Relaxed point defects in ZrSb2O7 (C2/c)

Each is one defect in a periodic cell, named by the atoms that it adds and removes. Nearby atoms may have rearranged, and its site needn't be the most stable one. Unless it was free, the lattice is the bulk crystal's, which may come from another functional.

One O vacancy (O55Sb16Zr8, charge +2), loosely relaxed in r2SCAN:
79
Lattice="8.5141 2.4146 5.7989 9.299 2.4146 -5.2544 0.3925 9.6582 -5.5267" pbc="T T T"
O 8.28 11.675 -8.652
Sb 7.721 10.89 -6.994
O 9.412 5.185 -6.637
O 9.396 10.012 -6.635
O 4.286 9.25 -6.451
Sb 11.056 10.913 -6.267
O 13.022 11.58 -6.185
O 8.067 7.62 -5.902
O 6.84 5.05 -5.427
O 6.807 9.972 -5.366
Zr 4.946 5.941 -5.317
O 15.673 12.385 -5.168
O 11.786 9.386 -5.102
Zr 13.67 13.229 -5.069
O 1.641 9.256 -4.887
O 10.541 6.89 -4.61
O 10.512 11.703 -4.607
O 5.591 7.697 -4.347
Sb 7.537 3.532 -4.244
Sb 7.524 8.419 -4.249
O 14.504 10.139 -4.122
Sb 16.448 10.833 -4.009
O 9.204 4.427 -3.92
Sb 1.964 5.987 -3.782
O 3.908 5.292 -3.662
O 9.164 9.318 -3.734
O 3.914 10.109 -3.71
Sb 10.895 3.615 -3.501
Sb 10.861 8.428 -3.499
O 12.83 7.804 -3.411
O 12.795 12.49 -3.373
O 7.866 6.874 -3.153
O 7.848 11.683 -3.126
O 16.783 9.309 -2.881
O 6.579 4.529 -2.665
Zr 4.578 8.398 -2.689
O 2.703 2.651 -2.597
Zr 4.653 3.59 -2.633
O 2.675 7.524 -2.626
O 6.54 9.377 -2.628
O 11.604 5.175 -2.378
Zr 13.513 6.183 -2.353
O 15.52 6.949 -2.353
Zr 13.623 10.774 -2.392
O 15.503 11.774 -2.385
O 11.623 9.969 -2.304
O 1.422 5.188 -2.131
O 10.348 2.791 -1.864
O 10.34 7.653 -1.819
O 10.26 12.314 -1.821
O 5.401 1.967 -1.57
O 5.375 6.775 -1.614
Sb 7.021 10.996 -1.564
Sb 7.324 6.068 -1.502
O 14.118 4.436 -1.299
O 14.293 9.138 -1.293
Sb 16.27 8.493 -1.221
O 8.995 5.191 -1.114
Sb 1.775 3.657 -1.009
O 3.726 4.348 -0.918
Sb 10.667 6.068 -0.742
O 12.608 6.804 -0.619
Sb 10.988 10.986 -0.648
O 7.676 7.65 -0.431
O 7.669 2.777 -0.349
O 16.653 5.063 -0.105
O 2.517 2.108 0.133
O 6.381 5.147 0.123
Zr 4.424 6.064 0.059
Zr 4.509 1.295 0.178
O 11.406 4.521 0.422
O 11.488 9.376 0.426
O 10.14 6.865 0.916
O 5.185 2.924 1.233
Sb 7.127 3.624 1.275
O 14.095 5.272 1.443
O 8.846 9.308 1.491
O 8.806 4.451 1.704
Sb 10.467 3.555 2.057

One Zr vacancy (O56Sb16Zr7, charge -4), loosely relaxed in r2SCAN:
79
Lattice="8.5141 2.4146 5.7989 9.299 2.4146 -5.2544 0.3925 9.6582 -5.5267" pbc="T T T"
O 8.256 11.69 -8.6
O 7.059 9.344 -8.145
Sb 7.671 10.911 -6.903
O 9.386 5.185 -6.65
O 9.418 10.071 -6.642
O 4.063 9.031 -6.392
Sb 11.104 10.932 -6.325
O 13.044 11.608 -6.175
O 8.104 7.522 -5.882
O 6.78 5.095 -5.353
O 6.867 9.865 -5.43
O 11.819 9.388 -5.16
Zr 13.762 8.516 -5.119
O 15.693 12.372 -5.101
Zr 13.753 13.279 -5.12
O 1.585 9.257 -4.93
O 10.579 11.728 -4.651
O 10.495 6.963 -4.633
O 5.599 7.635 -4.335
Sb 7.53 8.436 -4.293
Sb 7.495 3.55 -4.188
O 14.456 10.141 -4.005
O 9.18 4.414 -3.872
O 9.212 9.298 -3.864
Sb 16.409 10.811 -3.941
Sb 2.01 5.957 -3.768
O 3.929 5.233 -3.688
Sb 10.925 3.574 -3.612
O 3.841 10.152 -3.58
Sb 10.911 8.463 -3.513
O 12.815 7.688 -3.441
O 12.839 12.554 -3.4
O 7.882 6.922 -3.125
O 16.758 9.258 -2.853
Zr 4.639 8.595 -2.781
O 2.726 7.522 -2.654
O 6.574 4.547 -2.606
Zr 13.476 5.865 -2.577
O 6.615 9.361 -2.616
Zr 4.663 3.472 -2.479
O 11.539 5.138 -2.368
O 11.64 9.958 -2.398
O 15.474 6.94 -2.318
O 1.418 5.146 -2.135
Zr 13.637 11.032 -2.138
O 10.343 2.792 -1.915
O 10.355 7.639 -1.863
O 10.338 12.408 -1.883
O 5.457 1.917 -1.678
O 5.37 6.834 -1.57
Sb 7.29 6.112 -1.493
Sb 7.319 10.894 -1.482
O 14.273 4.344 -1.315
O 14.298 9.209 -1.274
Sb 16.202 8.435 -1.202
O 8.989 5.266 -1.118
O 9.011 10.038 -1.119
Sb 1.769 3.632 -0.968
O 3.7 4.433 -0.925
Sb 10.703 6.088 -0.773
Sb 10.721 10.873 -0.756
O 12.657 6.756 -0.71
O 7.663 7.636 -0.356
O 7.715 2.812 -0.329
O 16.534 5.169 -0.064
O 6.42 5.196 0.133
O 2.433 2.205 0.172
O 11.42 4.525 0.386
Zr 13.351 8.381 0.405
O 11.395 9.288 0.407
O 10.15 6.847 0.896
O 5.235 3.039 1.132
Sb 7.092 3.608 1.295
O 14.069 5.292 1.459
O 8.802 4.445 1.659
O 8.825 9.217 1.658
Sb 10.495 3.589 2.022
O 7.475 2.075 2.423
O 11.199 5.122 3.157

One Sb vacancy (O56Sb15Zr8, charge -5), loosely relaxed in r2SCAN:
79
Lattice="8.5141 2.4146 5.7989 9.299 2.4146 -5.2544 0.3925 9.6582 -5.5267" pbc="T T T"
O 7.014 9.33 -8.034
O 10.762 12.395 -7.415
Sb 7.707 10.896 -6.992
O 9.355 5.218 -6.657
O 9.419 10.073 -6.666
O 4.043 9.235 -6.511
Sb 11.152 10.863 -6.278
O 13.032 11.475 -6.01
O 8.093 7.664 -5.861
O 6.792 5.236 -5.352
O 6.782 9.994 -5.375
O 11.821 9.295 -5.15
O 1.475 9.38 -5.007
Zr 13.802 8.389 -4.944
O 15.565 12.2 -4.855
O 10.562 11.732 -4.66
O 10.506 6.848 -4.646
Sb 7.356 3.576 -4.307
O 5.57 7.663 -4.325
Sb 7.51 8.433 -4.195
O 9.093 4.355 -4.004
O 9.254 9.251 -3.946
O 3.813 9.955 -3.875
O 14.562 9.971 -3.913
Sb 16.485 10.84 -3.912
Sb 2.054 6.03 -3.796
O 3.984 5.327 -3.648
Sb 10.834 3.581 -3.545
Sb 10.927 8.385 -3.522
O 12.814 7.713 -3.388
O 12.911 12.559 -3.442
O 7.783 2.054 -3.167
O 7.963 6.871 -3.137
O 16.922 9.381 -2.771
O 6.634 9.274 -2.708
O 2.775 2.755 -2.627
O 6.664 4.562 -2.618
O 2.752 7.54 -2.631
Zr 4.719 3.818 -2.453
O 11.602 5.096 -2.479
O 15.508 7.231 -2.453
Zr 4.786 8.729 -2.483
O 11.682 9.97 -2.462
Zr 13.524 10.927 -2.373
O 1.485 5.178 -2.163
Zr 14.185 5.595 -2.079
O 10.441 7.611 -1.843
O 13.781 3.734 -1.583
O 5.405 2.006 -1.526
Sb 7.375 6.133 -1.483
O 5.432 6.772 -1.519
Sb 16.212 8.579 -1.181
O 14.304 9.311 -1.244
O 9.055 9.972 -1.171
O 9.075 5.26 -1.142
Sb 1.765 3.635 -1.039
O 3.657 4.386 -0.829
Sb 10.858 6.028 -0.832
Sb 10.563 10.921 -0.848
O 12.834 6.652 -0.694
O 7.73 2.766 -0.363
O 7.75 7.547 -0.258
O 15.368 5.118 -0.175
Zr 4.421 1.252 0.145
O 2.439 2.076 0.052
O 6.444 5.063 0.084
O 11.502 4.505 0.341
Zr 13.67 3.709 0.403
Zr 13.323 8.521 0.377
O 11.472 9.403 0.429
O 10.336 6.898 0.841
O 4.957 2.933 1.13
Sb 7.24 3.65 1.268
O 8.922 4.498 1.587
O 13.886 5.331 1.709
O 8.871 9.29 1.681
Sb 10.633 3.633 1.936
O 6.896 2.385 2.591
O 9.962 2.839 3.536

One Sb vacancy (O56Sb15Zr8, charge -4, atomic moments summing to 0.8 μB), loosely relaxed in r2SCAN:
79
Lattice="8.5141 2.4146 5.7989 9.299 2.4146 -5.2544 0.3925 9.6582 -5.5267" pbc="T T T"
O 7.008 9.333 -8.036
O 10.746 12.379 -7.434
Sb 7.707 10.902 -6.99
O 9.356 5.217 -6.66
O 9.413 10.055 -6.671
O 4.109 9.27 -6.515
Sb 11.143 10.859 -6.283
O 13.021 11.471 -6.017
O 8.102 7.676 -5.855
O 6.791 5.234 -5.358
O 6.792 10.006 -5.363
O 11.811 9.305 -5.129
Zr 14.041 13.356 -5.13
Zr 13.807 8.368 -4.954
O 1.473 9.359 -5.035
O 15.562 12.204 -4.861
O 10.492 6.855 -4.651
O 10.546 11.722 -4.664
Sb 7.352 3.57 -4.302
O 5.559 7.66 -4.33
Sb 7.502 8.43 -4.191
O 9.098 4.334 -4.027
O 3.802 9.951 -3.888
O 14.573 9.963 -3.927
Sb 16.477 10.835 -3.928
Sb 2.046 6.027 -3.8
O 9.234 9.268 -3.827
O 3.972 5.335 -3.664
Sb 10.835 3.577 -3.548
Sb 10.925 8.373 -3.519
O 12.809 7.754 -3.373
O 12.892 12.539 -3.443
O 7.782 2.044 -3.173
O 7.951 6.858 -3.147
O 16.942 9.407 -2.765
O 6.629 9.272 -2.703
O 2.759 2.728 -2.621
O 6.65 4.555 -2.625
O 2.739 7.537 -2.645
Zr 4.702 3.805 -2.469
O 11.589 5.097 -2.483
O 15.525 7.24 -2.452
Zr 4.777 8.72 -2.486
O 11.642 9.987 -2.392
Zr 13.559 10.914 -2.402
O 1.483 5.182 -2.165
Zr 14.225 5.595 -2.036
O 10.434 7.62 -1.831
O 13.777 3.729 -1.591
O 5.403 2.017 -1.518
Sb 7.371 6.128 -1.487
O 5.42 6.766 -1.52
Sb 16.223 8.59 -1.183
O 14.31 9.314 -1.247
O 9.07 5.256 -1.144
O 9.03 10.028 -1.107
Sb 1.76 3.632 -1.039
O 3.648 4.377 -0.83
Sb 10.853 6.021 -0.836
Sb 10.717 10.955 -0.809
O 12.836 6.644 -0.69
O 7.733 2.772 -0.367
O 7.747 7.566 -0.285
O 15.365 5.114 -0.173
O 2.442 2.071 0.057
O 6.453 5.073 0.086
Zr 4.455 1.292 0.18
O 11.492 4.497 0.343
Zr 13.343 8.5 0.379
O 11.457 9.422 0.38
O 10.335 6.902 0.835
O 4.995 2.982 1.144
Sb 7.236 3.647 1.268
O 8.919 4.492 1.606
O 8.885 9.302 1.563
O 13.879 5.318 1.705
Sb 10.618 3.618 1.934
O 6.918 2.381 2.603
O 9.928 2.77 3.529

One interstitial O atom (O57Sb16Zr8, charge -2), loosely relaxed in r2SCAN:
81
Lattice="8.5141 2.4146 5.7989 9.299 2.4146 -5.2544 0.3925 9.6582 -5.5267" pbc="T T T"
O 8.307 11.731 -8.62
Sb 7.762 10.819 -7.026
O 9.375 5.194 -6.652
O 9.469 9.998 -6.657
O 4.135 9.16 -6.415
Sb 11.126 10.9 -6.225
O 13.066 11.659 -6.151
O 8.037 7.595 -5.857
O 6.785 5.092 -5.436
O 6.803 9.929 -5.396
Zr 4.841 10.826 -5.361
Zr 4.858 6.009 -5.298
O 11.894 9.378 -5.104
O 15.73 12.39 -5.103
Zr 13.832 13.292 -4.974
O 1.64 9.278 -4.903
O 10.521 6.881 -4.625
O 10.605 11.731 -4.582
O 5.581 7.713 -4.316
Sb 7.531 3.588 -4.22
Sb 7.543 8.453 -4.233
O 14.455 10.226 -4.082
O 9.229 4.446 -3.889
O 9.243 9.299 -3.884
Sb 1.975 6.001 -3.765
O 3.896 10.069 -3.672
O 3.932 5.278 -3.631
Sb 10.896 3.568 -3.506
Sb 10.944 8.428 -3.545
O 12.867 7.685 -3.403
O 12.826 12.551 -3.357
O 7.895 6.892 -3.191
O 6.715 4.648 -2.677
O 6.566 9.436 -2.673
O 2.748 2.748 -2.6
O 2.722 7.554 -2.632
Zr 4.645 8.445 -2.587
O 16.882 9.511 -2.643
O 15.473 7.02 -2.494
O 11.642 5.116 -2.36
O 11.655 9.955 -2.355
O 15.497 11.799 -2.367
Zr 4.86 3.76 -2.277
Zr 13.571 6.028 -2.308
Zr 13.627 10.894 -2.326
O 1.412 5.218 -2.129
O 10.41 7.596 -1.891
O 10.377 2.774 -1.837
O 5.376 6.759 -1.611
O 5.382 1.891 -1.542
Sb 7.399 6.225 -1.466
Sb 7.328 10.921 -1.471
O 14.27 9.175 -1.289
O 14.29 4.415 -1.201
Sb 16.21 8.496 -1.2
O 9.043 10.102 -1.179
O 9.029 5.242 -1.127
Sb 1.756 3.664 -1.035
O 3.566 4.451 -0.881
Sb 10.722 10.901 -0.761
Sb 10.727 6.072 -0.744
O 7.792 7.985 -0.725
O 12.645 6.782 -0.606
O 7.817 2.62 -0.32
O 5.834 4.28 -0.337
O 16.586 5.206 -0.074
O 2.516 2.104 0.138
Zr 4.691 5.942 0.224
O 11.452 4.55 0.417
O 11.443 9.351 0.414
O 6.821 6.119 0.48
O 10.111 6.901 0.875
Sb 7.186 8.224 1.107
Sb 7.089 3.557 1.184
O 5.156 2.654 1.373
O 8.781 4.443 1.607
O 14.105 5.33 1.599
O 8.797 9.235 1.573
Sb 10.504 3.646 2.041
O 7.492 2.13 2.438
O 10 2.816 3.692

One interstitial O atom (O57Sb16Zr8, charge -1, atomic moments summing to 0.9 μB), loosely relaxed in r2SCAN:
81
Lattice="8.5141 2.4146 5.7989 9.299 2.4146 -5.2544 0.3925 9.6582 -5.5267" pbc="T T T"
O 8.337 11.731 -8.609
O 7.096 9.313 -8.151
Sb 7.776 10.875 -6.99
O 9.357 5.186 -6.614
O 9.47 10.055 -6.596
O 4.172 9.264 -6.417
Sb 11.158 10.92 -6.233
O 13.086 11.664 -6.17
O 8.069 7.632 -5.883
O 6.818 5.14 -5.365
O 6.822 9.975 -5.383
Zr 4.897 6.054 -5.334
O 11.893 9.434 -5.054
O 15.746 12.38 -5.086
O 1.678 9.327 -4.886
O 10.509 6.952 -4.627
O 10.547 11.774 -4.629
O 5.625 7.716 -4.302
Sb 7.569 3.606 -4.189
Sb 7.564 8.468 -4.228
O 14.506 10.105 -4.043
Sb 16.459 10.801 -3.971
O 9.261 4.47 -3.85
O 9.25 9.325 -3.851
Sb 1.994 6.039 -3.785
O 3.933 5.291 -3.705
O 3.987 10.166 -3.733
Sb 10.952 3.603 -3.494
Sb 10.948 8.468 -3.505
O 12.865 7.637 -3.44
O 12.855 12.525 -3.418
O 7.914 6.925 -3.119
O 8.05 11.769 -3.029
O 16.788 9.269 -2.853
O 2.75 2.737 -2.568
O 6.651 4.575 -2.606
O 2.764 7.543 -2.607
Zr 4.695 8.529 -2.63
O 6.643 9.41 -2.603
Zr 4.676 3.683 -2.54
O 11.678 5.133 -2.326
Zr 13.614 6.044 -2.284
O 15.531 6.966 -2.323
O 11.7 9.982 -2.335
Zr 13.646 10.951 -2.296
O 1.223 5.184 -2.241
O 10.429 7.631 -1.86
O 5.437 1.736 -1.758
O 10.416 2.784 -1.845
O 5.429 6.783 -1.558
Sb 7.39 6.106 -1.465
Sb 7.4 10.917 -1.433
O 14.288 9.201 -1.29
O 14.35 4.385 -1.225
O 3.314 4.881 -1.245
Sb 16.216 8.515 -1.194
O 9.072 5.226 -1.119
O 9.092 10.064 -1.089
Sb 1.679 3.72 -1.036
Sb 10.743 6.094 -0.734
Sb 10.775 10.939 -0.728
O 12.686 6.792 -0.604
O 4.762 3.737 -0.506
O 7.586 2.804 -0.357
O 7.73 7.67 -0.397
Zr 4.495 1.49 0.05
O 16.614 5.21 -0.04
O 2.521 2.232 0.149
Zr 4.566 5.914 0.137
O 6.595 5.246 0.27
O 11.486 4.574 0.442
O 11.477 9.398 0.427
Zr 13.437 3.666 0.463
O 10.173 6.92 0.888
Sb 7.22 3.601 1.348
O 5.361 2.682 1.482
O 14.141 5.329 1.519
O 8.829 9.306 1.624
O 8.891 4.496 1.67
Sb 10.555 3.615 2.041
O 10.035 2.83 3.705

One interstitial Zr atom (O56Sb16Zr9, charge +4), loosely relaxed in r2SCAN:
81
Lattice="8.5141 2.4146 5.7989 9.299 2.4146 -5.2544 0.3925 9.6582 -5.5267" pbc="T T T"
O 8.23 11.601 -8.698
O 6.896 9.385 -8.099
Sb 7.722 10.874 -6.988
O 9.423 10.001 -6.692
O 4.083 9.18 -6.494
Sb 11.053 10.95 -6.284
O 12.989 11.66 -6.175
O 8.034 7.609 -5.876
Zr 4.811 10.801 -5.451
O 6.785 9.971 -5.373
O 6.791 5.11 -5.306
Zr 4.88 6.029 -5.292
Zr 13.702 8.503 -5.162
O 11.804 9.377 -5.154
O 15.623 12.434 -5.181
O 1.601 9.228 -4.868
O 10.492 6.911 -4.729
O 10.496 11.657 -4.603
O 5.591 7.704 -4.292
Sb 7.545 3.535 -4.206
Sb 7.523 8.432 -4.224
O 14.438 10.179 -4.111
O 9.193 9.31 -3.902
Sb 16.254 11.091 -3.943
O 9.194 4.465 -3.833
Sb 2.083 6.195 -3.767
O 3.911 10.092 -3.715
O 3.927 5.329 -3.629
Sb 10.856 8.426 -3.578
Sb 10.877 3.554 -3.548
O 12.891 12.508 -3.454
O 12.825 7.747 -3.44
O 7.895 11.643 -3.172
O 7.943 6.911 -3.072
O 16.517 9.431 -2.76
Zr 4.644 3.576 -2.63
O 6.608 4.507 -2.589
O 1.299 4.875 -2.57
O 2.753 7.557 -2.556
Zr 4.724 8.587 -2.565
O 6.644 9.356 -2.589
O 11.677 5.097 -2.438
Zr 13.635 6.129 -2.394
O 15.546 6.935 -2.365
O 11.55 9.953 -2.382
Zr 13.471 10.753 -2.377
O 10.315 2.833 -1.858
O 10.369 7.592 -1.924
O 5.388 1.987 -1.553
Sb 7.288 6.061 -1.519
O 5.443 6.82 -1.539
Sb 7.345 10.944 -1.483
O 14.311 4.365 -1.373
O 14.23 9.117 -1.287
Sb 1.776 3.62 -1.051
O 17.898 7.668 -1.074
Sb 16.138 8.452 -1.072
O 8.964 9.991 -1.073
O 3.646 4.438 -0.993
Sb 10.832 6.048 -0.922
O 8.987 5.397 -0.754
Sb 10.643 10.875 -0.747
O 12.704 6.708 -0.64
O 7.728 2.789 -0.429
O 16.583 5.242 -0.11
O 7.685 7.437 -0.044
O 2.478 2.089 0.081
Zr 13.277 3.773 0.304
O 6.523 5.152 0.255
O 11.35 4.543 0.4
O 11.461 9.397 0.403
O 10.379 7.021 0.755
O 5.129 2.864 1.136
Sb 7.037 3.421 1.218
Zr 8.693 6.217 1.422
O 14.086 5.323 1.456
O 8.794 9.153 1.625
O 8.812 4.252 1.665
Sb 10.597 3.429 2.068
O 11.215 5.058 3.129
O 9.888 2.763 3.697

One interstitial Zr atom (O56Sb16Zr9, charge +3, atomic moments summing to 0.9 μB), loosely relaxed in r2SCAN:
81
Lattice="8.5141 2.4146 5.7989 9.299 2.4146 -5.2544 0.3925 9.6582 -5.5267" pbc="T T T"
O 8.227 11.594 -8.701
O 6.877 9.389 -8.077
Sb 7.72 10.877 -6.985
O 9.384 5.242 -6.859
O 9.425 10.007 -6.693
O 4.08 9.195 -6.502
Sb 11.06 10.948 -6.278
O 12.989 11.677 -6.172
O 8.03 7.61 -5.881
Zr 4.811 10.8 -5.451
O 6.785 9.979 -5.37
O 6.787 5.109 -5.297
Zr 4.877 6.034 -5.295
Zr 13.72 8.494 -5.161
O 11.806 9.377 -5.157
O 15.608 12.438 -5.205
O 1.602 9.22 -4.868
O 10.496 6.911 -4.721
O 10.49 11.66 -4.602
O 5.585 7.714 -4.291
Sb 7.539 3.534 -4.204
Sb 7.524 8.438 -4.232
O 14.422 10.179 -4.113
O 9.194 9.317 -3.907
Sb 16.244 11.104 -3.943
O 9.196 4.455 -3.831
Sb 2.095 6.207 -3.757
O 3.913 10.081 -3.715
O 3.948 5.33 -3.623
Sb 10.857 8.433 -3.582
Sb 10.88 3.546 -3.546
O 12.892 12.498 -3.459
O 12.828 7.748 -3.441
O 7.899 11.647 -3.172
O 7.941 6.915 -3.092
O 16.509 9.428 -2.758
Zr 4.638 3.58 -2.63
O 6.604 4.495 -2.602
O 1.317 4.865 -2.562
Zr 4.734 8.589 -2.552
O 6.65 9.361 -2.591
O 2.772 7.572 -2.538
O 11.681 5.091 -2.445
Zr 13.627 6.127 -2.402
O 15.536 6.921 -2.367
O 11.549 9.96 -2.385
Zr 13.475 10.752 -2.378
O 10.313 2.829 -1.857
O 10.376 7.591 -1.929
O 5.388 1.997 -1.548
Sb 7.29 6.06 -1.534
O 5.426 6.823 -1.549
Sb 7.342 10.947 -1.486
O 14.306 4.371 -1.38
O 14.221 9.119 -1.284
Sb 16.14 8.444 -1.072
O 8.962 9.995 -1.069
Sb 1.775 3.612 -1.045
O 3.657 4.433 -0.986
Sb 10.833 6.045 -0.922
Sb 10.648 10.873 -0.751
O 8.991 5.399 -0.748
O 12.715 6.703 -0.64
O 7.726 2.791 -0.424
O 16.581 5.24 -0.106
O 7.66 7.432 -0.05
O 2.481 2.082 0.091
Zr 13.275 3.781 0.302
O 6.492 5.139 0.257
O 11.352 4.534 0.412
O 11.481 9.403 0.384
O 10.396 7.027 0.753
O 5.125 2.845 1.14
Sb 7.031 3.43 1.224
Zr 8.698 6.241 1.414
O 14.084 5.309 1.458
O 8.795 9.127 1.625
O 8.811 4.269 1.668
Sb 10.598 3.434 2.067
O 11.229 5.047 3.13
O 9.885 2.761 3.695

One interstitial Sb atom (O56Sb17Zr8, charge +5), loosely relaxed in r2SCAN:
81
Lattice="8.5141 2.4146 5.7989 9.299 2.4146 -5.2544 0.3925 9.6582 -5.5267" pbc="T T T"
O 8.222 11.596 -8.717
O 6.931 9.344 -8.068
Sb 7.714 10.903 -6.999
O 9.422 5.202 -6.699
O 9.406 10.04 -6.661
O 4.113 9.103 -6.455
Sb 11.048 10.964 -6.27
O 13.012 11.625 -6.153
O 8.051 7.637 -5.941
Zr 4.766 10.822 -5.498
O 6.779 10.016 -5.376
O 6.773 5.094 -5.337
Zr 4.85 6.1 -5.341
Zr 13.65 8.544 -5.182
O 15.633 12.424 -5.173
O 11.799 9.414 -5.098
O 1.601 9.249 -4.86
O 10.545 6.869 -4.603
O 10.474 11.737 -4.604
Sb 7.538 3.513 -4.262
O 5.605 7.705 -4.307
Sb 7.53 8.489 -4.299
O 14.545 10.134 -4.072
O 9.21 9.323 -3.904
Sb 16.311 11.129 -3.914
O 9.159 4.455 -3.794
O 3.882 5.275 -3.695
Sb 2.029 6.119 -3.685
O 3.909 10.117 -3.722
Sb 10.862 3.574 -3.536
Sb 10.845 8.417 -3.512
O 12.849 7.785 -3.416
O 12.893 12.507 -3.437
O 8.006 6.926 -3.222
O 7.964 11.602 -3.156
O 16.783 9.366 -2.834
Zr 4.607 3.567 -2.669
O 6.582 4.496 -2.645
O 2.748 7.574 -2.563
Zr 4.682 8.607 -2.612
O 6.646 9.33 -2.605
O 11.681 5.115 -2.413
Zr 13.639 6.156 -2.369
O 15.578 6.922 -2.384
Zr 13.476 10.736 -2.4
O 11.556 9.927 -2.335
O 1.384 5.126 -2.197
O 10.338 2.859 -1.833
Sb 7.233 6.097 -1.752
O 10.33 7.59 -1.84
O 5.385 1.976 -1.576
O 5.418 6.797 -1.589
Sb 7.343 10.902 -1.487
O 14.315 4.363 -1.373
O 14.307 9.097 -1.329
Sb 16.215 8.418 -1.071
O 8.969 9.97 -1.075
Sb 1.79 3.665 -0.993
O 3.744 4.408 -0.937
O 8.931 5.379 -0.888
Sb 10.848 6.039 -0.881
Sb 10.634 10.857 -0.715
O 12.677 6.742 -0.619
O 7.697 2.828 -0.429
O 7.657 7.502 -0.184
O 16.601 5.217 -0.147
O 2.477 2.098 0.1
Zr 13.291 3.74 0.301
O 6.626 5.182 0.286
O 11.355 4.55 0.408
O 11.38 9.316 0.433
O 10.151 6.841 0.905
Sb 8.372 6.064 0.956
O 5.114 2.854 1.16
Sb 7.013 3.34 1.257
O 14.09 5.288 1.444
O 8.82 9.249 1.62
O 8.771 4.34 1.709
Sb 10.604 3.478 2.1
O 11.203 5.096 3.161
O 9.929 2.763 3.717

One interstitial Sb atom (O56Sb17Zr8, charge +3), loosely relaxed in r2SCAN:
81
Lattice="8.5141 2.4146 5.7989 9.299 2.4146 -5.2544 0.3925 9.6582 -5.5267" pbc="T T T"
O 8.221 11.601 -8.716
O 6.899 9.392 -8.046
Sb 7.697 10.961 -6.991
O 9.424 5.216 -6.629
O 9.365 10.075 -6.592
O 4.111 9.125 -6.455
Sb 11.067 10.919 -6.255
O 12.995 11.636 -6.17
O 8.003 7.744 -6.103
O 6.769 5.084 -5.396
O 6.771 10.075 -5.367
Zr 4.864 6.131 -5.35
O 11.859 9.403 -5.089
O 15.654 12.422 -5.132
O 1.578 9.282 -4.886
O 10.564 6.869 -4.614
O 10.474 11.761 -4.623
Sb 7.571 8.536 -4.397
Sb 7.51 3.49 -4.306
O 5.599 7.74 -4.344
O 14.552 10.146 -4.036
O 9.253 9.337 -3.908
O 9.137 4.413 -3.756
Sb 16.359 11.149 -3.823
O 3.873 5.279 -3.715
Sb 2.021 6.114 -3.69
O 3.893 10.102 -3.731
O 8.047 6.857 -3.636
Sb 10.862 3.559 -3.502
Sb 10.886 8.409 -3.523
O 12.845 7.748 -3.397
O 12.866 12.484 -3.424
O 7.96 11.569 -3.144
O 6.51 4.451 -2.831
O 16.83 9.335 -2.82
Zr 4.615 3.581 -2.707
O 2.701 7.618 -2.617
Zr 4.691 8.564 -2.603
O 6.69 9.265 -2.609
O 11.688 5.091 -2.357
Zr 13.468 10.73 -2.413
Zr 13.622 6.137 -2.348
O 15.562 6.865 -2.276
O 11.557 9.918 -2.322
O 1.44 5.178 -2.135
Sb 7.324 6.13 -2.036
O 10.303 7.538 -1.882
O 10.322 2.82 -1.818
O 10.318 12.413 -1.825
O 5.368 1.991 -1.578
O 5.211 6.815 -1.63
Sb 7.336 10.843 -1.481
O 14.314 4.307 -1.38
O 14.285 9.102 -1.336
Sb 16.229 8.44 -1.096
O 8.986 9.959 -1.051
Sb 1.814 3.667 -0.996
O 3.782 4.357 -0.931
O 9.089 5.291 -0.79
Sb 10.866 6.055 -0.809
Sb 10.648 10.865 -0.713
O 12.683 6.764 -0.603
O 7.639 2.88 -0.398
O 16.61 5.181 -0.167
O 7.645 7.624 -0.055
Zr 4.343 1.186 0.04
O 2.464 2.103 0.125
Zr 4.506 6.081 0.081
Zr 13.299 3.681 0.307
O 11.384 9.326 0.421
O 11.423 4.576 0.496
O 6.525 5.151 0.491
Sb 8.302 6.06 0.859
O 10.111 6.874 0.946
O 5.113 2.824 1.204
Sb 7.01 3.357 1.332
O 14.081 5.227 1.392
O 8.748 4.376 1.751
O 8.84 9.348 1.752
Sb 10.582 3.503 2.087
O 11.192 5.093 3.176
